Relaxed structures: Cd2SnSiAs4

In Cd2SnSiAs4, one Sn atom in 4 was replaced by Ga, Ta or Pb. All runs used one cell of 32 atoms, in which the atoms and the lattice relaxed.

Ga substituting for Sn in Cd2SnSiAs4 (I-4), 1 in 4, relaxed in r2SCAN (VASP):
{"group": "I-4", "cell": {"a": 8.47, "c": 22.949}, "sites": [["As", "8g", 0.0197, 0.2505, 0.9335], ["As", "8g", 0.02, 0.7497, 0.6831], ["As", "8g", 0.0213, 0.7477, 0.1821], ["As", "8g", 0.0229, 0.2358, 0.4375], ["Cd", "4e", 0, 0, 0.2488], ["Cd", "4f", 0, 0.5, 0.0029], ["Cd", "8g", 0.2432, 0.7502, 0.3772], ["Ga", "2b", 0, 0, 0.5], ["Si", "8g", 0.2466, 0.2483, 0.3767], ["Sn", "2a", 0, 0, 0], ["Sn", "2c", 0, 0.5, 0.25], ["Sn", "2d", 0, 0.5, 0.75]]}

Ga substituting for Sn in Cd2SnSiAs4 (I-4), 1 in 4, relaxed in PBEsol (VASP):
{"group": "I-4", "cell": {"a": 8.416, "c": 22.98}, "sites": [["As", "8g", 0.0177, 0.2523, 0.9336], ["As", "8g", 0.0179, 0.7511, 0.683], ["As", "8g", 0.0195, 0.7494, 0.1822], ["As", "8g", 0.0212, 0.2369, 0.4377], ["Cd", "4e", 0, 0, 0.249], ["Cd", "4f", 0, 0.5, 0.0029], ["Cd", "8g", 0.2431, 0.7496, 0.3772], ["Ga", "2b", 0, 0, 0.5], ["Si", "8g", 0.2467, 0.2484, 0.3766], ["Sn", "2a", 0, 0, 0], ["Sn", "2c", 0, 0.5, 0.25], ["Sn", "2d", 0, 0.5, 0.75]]}

Ta substituting for Sn in Cd2SnSiAs4 (I-4), 1 in 4, spin-polarized, relaxed in r2SCAN (VASP):
{"group": "I-4", "cell": {"a": 8.491, "c": 23.009}, "sites": [["As", "8g", 0.0167, 0.7492, 0.183], ["As", "8g", 0.0174, 0.2491, 0.9335], ["As", "8g", 0.0219, 0.7481, 0.6832], ["As", "8g", 0.0321, 0.2366, 0.4365], ["Cd", "4e", 0, 0, 0.2502], ["Cd", "4f", 0, 0.5, 0.0012], ["Cd", "8g", 0.2419, 0.7525, 0.3775], ["Si", "8g", 0.2457, 0.2476, 0.8744], ["Sn", "2a", 0, 0, 0], ["Sn", "2c", 0, 0.5, 0.25], ["Sn", "2d", 0, 0.5, 0.75], ["Ta", "2b", 0, 0, 0.5]]}

Ta substituting for Sn in Cd2SnSiAs4 (I-4), 1 in 4, spin-polarized, relaxed in PBEsol (VASP):
{"group": "I-4", "cell": {"a": 8.446, "c": 22.979}, "sites": [["As", "8g", 0.0126, 0.7506, 0.1828], ["As", "8g", 0.0148, 0.2505, 0.9335], ["As", "8g", 0.0204, 0.7498, 0.6831], ["As", "8g", 0.0332, 0.2373, 0.4374], ["Cd", "4e", 0, 0, 0.2501], ["Cd", "4f", 0, 0.5, 0.0011], ["Cd", "8g", 0.2395, 0.7541, 0.3783], ["Si", "8g", 0.2446, 0.2465, 0.8742], ["Sn", "2a", 0, 0, 0], ["Sn", "2c", 0, 0.5, 0.25], ["Sn", "2d", 0, 0.5, 0.75], ["Ta", "2b", 0, 0, 0.5]]}

Pb substituting for Sn in Cd2SnSiAs4 (I-4), 1 in 4, relaxed in r2SCAN (VASP):
{"group": "I-4", "cell": {"a": 8.541, "c": 23.079}, "sites": [["As", "8g", 0.0203, 0.7504, 0.1846], ["As", "8g", 0.0215, 0.248, 0.9333], ["As", "8g", 0.0217, 0.2552, 0.4309], ["As", "8g", 0.0224, 0.747, 0.6829], ["Cd", "4e", 0, 0, 0.2519], ["Cd", "4f", 0, 0.5, 0.5004], ["Cd", "8g", 0.2486, 0.7504, 0.8743], ["Pb", "2b", 0, 0, 0.5], ["Si", "8g", 0.2474, 0.7514, 0.1257], ["Sn", "2a", 0, 0, 0], ["Sn", "2c", 0, 0.5, 0.25], ["Sn", "2d", 0, 0.5, 0.75]]}

Pb substituting for Sn in Cd2SnSiAs4 (I-4), 1 in 4, relaxed in PBEsol (VASP):
{"group": "I-4", "cell": {"a": 8.498, "c": 23.055}, "sites": [["As", "8g", 0.0187, 0.7519, 0.1846], ["As", "8g", 0.0195, 0.2495, 0.9333], ["As", "8g", 0.0197, 0.2564, 0.4311], ["As", "8g", 0.0206, 0.7486, 0.683], ["Cd", "4e", 0, 0, 0.2518], ["Cd", "4f", 0, 0.5, 0.5004], ["Cd", "8g", 0.2486, 0.7505, 0.8743], ["Pb", "2b", 0, 0, 0.5], ["Si", "8g", 0.2475, 0.7513, 0.1256], ["Sn", "2a", 0, 0, 0], ["Sn", "2c", 0, 0.5, 0.25], ["Sn", "2d", 0, 0.5, 0.75]]}
